Relaxed structures: Sr2PdGa10

Films of Sr2PdGa10 with (101) faces were cut to different thicknesses. Each has the bulk's composition, and bare surfaces. Indices refer to the conventional cell of the ordered crystal (I4/mmm). The in-plane lattice was held at the bulk's, and all atoms relaxed.

Sr2PdGa10 (I4/mmm), relaxed in PBEsol:
{"group": "I4/mmm", "cell": {"a": 4.351, "c": 26.91}, "sites": [["Ga", "4d", 0, 0.5, 0.25], ["Ga", "4e", 0, 0, 0.3035], ["Ga", "4e", 0, 0, 0.3956], ["Ga", "8g", 0, 0.5, 0.051], ["Pd", "2a", 0, 0, 0], ["Sr", "4e", 0, 0, 0.1473]]}

The (101) surface of Sr2PdGa10 (I4/mmm), 4.3 Å film, relaxed in r2SCAN:
13
Lattice="4.3928 0 0 -2.1964 13.6299 0 0 0 16.8574" pbc="T T F"
Ga 2.196 2.644 6.696
Ga 0 1.213 6.755
Ga 0 6.391 7.11
Ga 2.196 5.108 7.171
Sr 2.196 8.686 7.702
Ga 2.196 0.594 8.236
Pd 2.196 12.935 8.429
Ga 0 11.647 8.621
Sr 0 3.555 9.155
Ga 2.196 5.85 9.747
Ga 0 7.132 9.686
Ga 2.196 11.028 10.103
Ga 0 9.597 10.161

The (101) surface of Sr2PdGa10 (I4/mmm), 4.3 Å film, relaxed in PBEsol:
13
Lattice="4.3514 0 0 -2.1757 13.6297 0 0 0 16.8574" pbc="T T F"
Ga 0 1.139 6.734
Ga 2.176 2.588 6.692
Ga 2.176 5.066 7.17
Ga 0 6.414 7.165
Sr 2.176 8.749 7.75
Ga 2.176 0.622 8.377
Pd 2.176 12.935 8.429
Ga 0 11.618 8.48
Sr 0 3.491 9.107
Ga 2.176 5.826 9.692
Ga 0 7.174 9.687
Ga 2.176 11.101 10.123
Ga 0 9.652 10.165

The (101) surface of Sr2PdGa10 (I4/mmm), 8.6 Å film, relaxed in r2SCAN:
26
Lattice="4.3928 0 0 -2.1964 13.6299 0 0 0 21.1528" pbc="T T F"
Ga 0 1.071 6.595
Ga 2.196 2.441 6.583
Ga 2.196 4.964 7.021
Ga 0 6.29 7.17
Sr 2.196 9.001 7.742
Ga 0 11.657 8.106
Pd 2.196 12.924 8.371
Ga 2.196 0.71 8.604
Sr 0 3.325 9.111
Ga 2.196 5.922 9.464
Ga 0 7.35 9.641
Ga 0 9.862 10.081
Ga 2.196 11.276 10.39
Ga 0 0.27 10.763
Ga 2.196 1.684 11.071
Ga 2.196 4.196 11.512
Ga 0 5.624 11.689
Sr 2.196 8.221 12.042
Ga 0 10.836 12.549
Pd 2.196 12.252 12.781
Ga 0 13.519 13.047
Sr 0 2.545 13.411
Ga 2.196 5.256 13.983
Ga 0 6.582 14.131
Ga 0 9.105 14.57
Ga 2.196 10.475 14.558

The (101) surface of Sr2PdGa10 (I4/mmm), 8.6 Å film, relaxed in PBEsol:
26
Lattice="4.3514 0 0 -2.1757 13.6297 0 0 0 21.1528" pbc="T T F"
Ga 0 1.049 6.627
Ga 2.176 2.444 6.6
Ga 2.176 4.957 7.024
Ga 0 6.305 7.199
Sr 2.176 9.009 7.794
Ga 0 11.638 8.124
Pd 2.176 12.914 8.395
Ga 2.176 0.711 8.625
Sr 0 3.324 9.122
Ga 2.176 5.91 9.459
Ga 0 7.343 9.659
Ga 0 9.838 10.086
Ga 2.176 11.267 10.39
Ga 0 0.278 10.763
Ga 2.176 1.708 11.067
Ga 2.176 4.203 11.494
Ga 0 5.636 11.694
Sr 2.176 8.222 12.031
Ga 0 10.835 12.527
Pd 2.176 12.262 12.758
Ga 0 13.538 13.029
Sr 0 2.537 13.359
Ga 2.176 5.241 13.954
Ga 0 6.589 14.129
Ga 2.176 10.497 14.526
Ga 0 9.102 14.553

The (101) surface of Sr2PdGa10 (I4/mmm), 12.9 Å film, relaxed in r2SCAN:
39
Lattice="4.3928 0 0 -2.1964 13.6299 0 0 0 25.4482" pbc="T T F"
Ga 0 1.049 6.535
Ga 2.196 2.398 6.581
Ga 2.196 4.928 7.049
Ga 0 6.268 7.204
Sr 2.196 8.99 7.704
Ga 0 11.646 7.97
Pd 2.196 12.895 8.3
Ga 2.196 0.682 8.587
Sr 0 3.286 9.075
Ga 2.196 5.95 9.47
Ga 0 7.386 9.623
Ga 0 9.883 10.016
Ga 2.196 11.249 10.32
Ga 0 0.247 10.68
Ga 2.196 1.66 11.036
Ga 2.196 4.167 11.436
Ga 0 5.621 11.63
Sr 2.196 8.345 12.056
Ga 0 10.913 12.45
Pd 2.196 12.241 12.724
Ga 0 13.568 12.998
Sr 0 2.506 13.392
Ga 2.196 5.23 13.819
Ga 0 6.685 14.012
Ga 0 9.191 14.412
Ga 2.196 10.605 14.768
Ga 2.196 13.232 15.128
Ga 2.196 0.969 15.432
Ga 2.196 3.465 15.826
Ga 0 4.902 15.978
Sr 2.196 7.565 16.374
Ga 0 10.17 16.861
Pd 2.196 11.586 17.148
Ga 0 12.835 17.478
Sr 0 1.861 17.745
Ga 2.196 4.583 18.244
Ga 0 5.923 18.4
Ga 0 8.453 18.867
Ga 2.196 9.802 18.913

The (101) surface of Sr2PdGa10 (I4/mmm), 12.9 Å film, relaxed in PBEsol:
39
Lattice="4.3514 0 0 -2.1757 13.6297 0 0 0 25.4482" pbc="T T F"
Ga 0 1.029 6.584
Ga 2.176 2.41 6.611
Ga 2.176 4.921 7.071
Ga 0 6.278 7.252
Sr 2.176 8.992 7.776
Ga 0 11.625 8.01
Pd 2.176 12.889 8.344
Ga 2.176 0.686 8.615
Sr 0 3.279 9.107
Ga 2.176 5.94 9.485
Ga 0 7.385 9.656
Ga 0 9.862 10.044
Ga 2.176 11.244 10.336
Ga 0 0.252 10.709
Ga 2.176 1.683 11.041
Ga 2.176 4.165 11.442
Ga 0 5.622 11.633
Sr 2.176 8.347 12.064
Ga 0 10.897 12.457
Pd 2.176 12.24 12.724
Ga 0 13.584 12.991
Sr 0 2.504 13.384
Ga 2.176 5.229 13.815
Ga 0 6.686 14.006
Ga 0 9.168 14.407
Ga 2.176 10.599 14.739
Ga 2.176 13.237 15.112
Ga 2.176 0.989 15.404
Ga 2.176 3.466 15.792
Ga 0 4.912 15.963
Sr 2.176 7.572 16.341
Ga 0 10.165 16.833
Pd 2.176 11.592 17.104
Ga 0 12.856 17.439
Sr 0 1.86 17.672
Ga 2.176 4.573 18.196
Ga 0 5.93 18.377
Ga 0 8.441 18.837
Ga 2.176 9.822 18.864
